Relaxed structures: R-3m NaN3(11-20) on I-42d CuGaS2(101)

1 cell of NaN3(11-20) on 1 of CuGaS2(101), with [1-10-1] along [010]; the film is strained by +4.7% and −4.9% in the plane and +0.8% along its normal. The learned potential PET-MAD placed the film on the substrate, for up to three pairs of terminations. DFT then relaxed up to 6 Å on each side of the interface, with the rest of the substrate held and the rest of the film rigid, and the same atoms of each slab alone.

The interface (10 Cu, 10 Ga, 33 N, 11 Na and 20 S atoms), relaxed in r2SCAN+rVV10:
84
Lattice="5.3055 0 0 2.6528 5.8653 0 0 0 56" pbc="T T F"
S 3.659 1.563 6.83
Cu 5.232 0.267 7.385
Cu 5.001 2.854 8.037
S 4.074 4.95 8.337
Ga 2.738 0.956 8.788
S 1.361 2.685 9.493
Ga 2.645 4.486 10.083
S 3.971 0.38 10.667
Cu 5.306 2.138 11.244
S 3.982 3.899 11.844
Cu 5.306 5.665 12.435
S 1.326 1.565 13.025
Ga 2.653 3.332 13.618
S 6.629 5.098 14.21
Ga 5.306 0.999 14.801
S 3.979 2.767 15.395
Cu 5.306 4.532 15.984
S 1.329 0.433 16.576
Cu 2.653 2.199 17.167
S 6.632 3.964 17.756
Ga 2.653 5.732 18.35
S 3.977 1.633 18.942
Ga 5.306 3.399 19.533
S 3.979 5.166 20.127
Cu 2.653 1.066 20.716
S 1.329 2.832 21.308
Cu 2.653 4.599 21.899
S 3.979 0.499 22.488
Ga 5.306 2.266 23.082
S 3.977 4.032 23.674
Ga 5.304 5.801 24.263
S 1.315 1.69 24.87
Cu 2.651 3.45 25.438
S 6.647 5.231 26.02
Cu 5.325 1.113 26.677
S 3.984 2.894 27.205
Ga 5.322 4.687 27.79
S 1.326 0.532 28.473
Ga 2.533 2.4 28.887
S 6.518 4.082 29.59
N 3.488 2.27 30.657
N 4.493 1.752 31.043
Na 3.591 4.88 30.965
N 5.441 1.292 31.498
N 5.227 5.294 32.696
Na 2.164 1.844 32.807
N 6.28 4.787 32.812
N 2.023 4.279 32.913
N 3.891 2.169 34.491
N 4.983 1.756 34.622
Na 3.718 4.707 34.584
N 0.768 1.347 34.745
Na 2.421 1.706 36.443
N 2.262 4.505 36.444
N 6.402 4.641 36.442
N 5.236 4.776 36.441
N 0.936 1.572 38.233
N 5.076 1.708 38.231
N 3.91 1.844 38.231
Na 3.748 4.638 38.232
Na 2.421 1.706 40.021
N 2.262 4.505 40.022
N 6.402 4.641 40.021
N 5.236 4.776 40.02
N 0.936 1.572 41.812
N 5.076 1.708 41.81
N 3.91 1.844 41.809
Na 3.748 4.638 41.811
Na 2.421 1.706 43.6
N 2.262 4.505 43.601
N 6.402 4.641 43.6
N 5.236 4.776 43.599
N 0.865 1.3 45.442
N 5.071 1.707 45.446
Na 3.746 4.642 45.44
N 3.972 2.114 45.452
N 2.139 4.129 47.203
N 6.394 4.645 47.212
N 5.344 5.162 47.22
Na 2.402 1.712 47.374
Na 3.735 4.648 48.909
N 0.703 1.048 49.119
N 5.044 1.713 49.131
N 4.078 2.377 49.138

The strained slab of R-3m NaN3(11-20) alone (33 N and 11 Na atoms), relaxed in r2SCAN+rVV10:
44
Lattice="5.3055 0 0 2.6528 5.8653 0 0 0 32" pbc="T T F"
N 3.837 2.499 6.86
N 4.792 1.832 6.994
N 5.745 1.16 7.131
Na 3.546 4.768 7.155
Na 2.262 1.786 8.714
N 5.228 5.234 8.757
N 2.02 4.206 8.94
N 6.278 4.721 8.851
N 3.91 2.135 10.544
N 5.009 1.729 10.616
Na 3.702 4.672 10.621
N 0.803 1.325 10.683
Na 2.393 1.706 12.465
N 2.234 4.505 12.466
N 6.374 4.641 12.464
N 5.207 4.777 12.464
N 0.907 1.573 14.255
N 5.047 1.709 14.254
N 3.881 1.844 14.253
Na 3.719 4.638 14.254
Na 2.393 1.706 16.044
N 2.234 4.505 16.044
N 6.374 4.641 16.043
N 5.207 4.777 16.042
N 0.907 1.573 17.834
N 5.047 1.709 17.832
N 3.881 1.844 17.832
Na 3.719 4.638 17.833
Na 2.393 1.706 19.622
N 2.234 4.505 19.623
N 6.374 4.641 19.622
N 5.207 4.777 19.621
N 0.836 1.3 21.465
N 5.043 1.707 21.468
N 3.943 2.115 21.474
Na 3.717 4.642 21.462
N 2.11 4.13 23.225
N 6.365 4.645 23.235
N 5.316 5.162 23.242
Na 2.373 1.712 23.396
Na 3.706 4.648 24.931
N 0.674 1.048 25.141
N 5.015 1.714 25.154
N 4.049 2.377 25.16

The interface (10 Cu, 10 Ga, 33 N, 11 Na and 20 S atoms), relaxed in r2SCAN+rVV10:
84
Lattice="5.3055 0 0 2.6528 5.8653 0 0 0 56" pbc="T T F"
S 3.98 5.031 6.857
S 1.266 2.735 7.844
Ga 2.272 0.771 7.982
Ga 2.645 4.394 8.536
S 4.054 0.371 9.265
Cu 5.404 2.175 9.725
S 3.967 3.873 10.367
Cu 5.272 5.646 10.948
S 1.327 1.569 11.559
Ga 2.653 3.332 12.149
S 6.629 5.098 12.74
Ga 5.306 0.999 13.332
S 3.979 2.767 13.925
Cu 5.306 4.532 14.515
S 1.329 0.433 15.106
Cu 2.653 2.199 15.698
S 6.632 3.964 16.287
Ga 2.653 5.732 16.881
S 3.977 1.633 17.472
Ga 5.306 3.399 18.064
S 3.979 5.166 18.657
Cu 2.653 1.066 19.246
S 1.329 2.832 19.838
Cu 2.653 4.599 20.429
S 3.979 0.499 21.019
Ga 5.306 2.266 21.612
S 3.977 4.032 22.204
Ga 5.306 5.798 22.795
S 1.326 1.701 23.389
Cu 2.653 3.466 23.978
S 6.65 5.241 24.559
Cu 5.312 1.146 25.175
S 3.973 2.906 25.742
Ga 5.316 4.653 26.318
S 1.383 0.588 26.913
Ga 2.752 2.313 27.596
S 6.639 4.103 28.111
Cu 5.073 0.184 28.344
S 3.875 1.711 29.443
Cu 4.917 3.692 29.411
N 3.85 4.942 30.585
Na 1.45 1.496 30.99
N 2.868 4.447 31.052
N 1.916 3.939 31.477
N 5.021 1.868 32.675
N 3.96 1.381 32.795
Na 5.271 4.331 32.803
N 2.9 0.897 32.906
N 3.599 4.664 34.494
Na 1.173 1.329 34.578
N 2.506 4.252 34.616
N 6.721 3.842 34.732
N 2.609 1.138 36.438
N 3.775 1.274 36.439
N 4.941 1.409 36.44
Na 5.1 4.209 36.439
Na 1.121 1.276 38.228
N 6.589 4.071 38.227
N 2.449 4.206 38.228
N 3.615 4.342 38.229
N 2.609 1.138 40.016
N 3.775 1.274 40.017
N 4.941 1.409 40.019
Na 5.1 4.209 40.018
Na 1.121 1.276 41.807
N 6.589 4.071 41.806
N 2.449 4.206 41.807
N 3.615 4.342 41.808
N 2.609 1.138 43.595
N 3.775 1.274 43.596
N 4.941 1.409 43.597
Na 5.1 4.209 43.596
Na 1.119 1.273 45.436
N 6.651 3.8 45.449
N 2.444 4.208 45.442
N 3.544 4.615 45.439
N 2.717 0.753 47.217
N 3.767 1.27 47.209
N 4.817 1.785 47.199
Na 5.081 4.202 47.37
Na 1.108 1.266 48.905
N 6.757 3.538 49.134
N 2.417 4.201 49.128
N 3.382 4.867 49.115
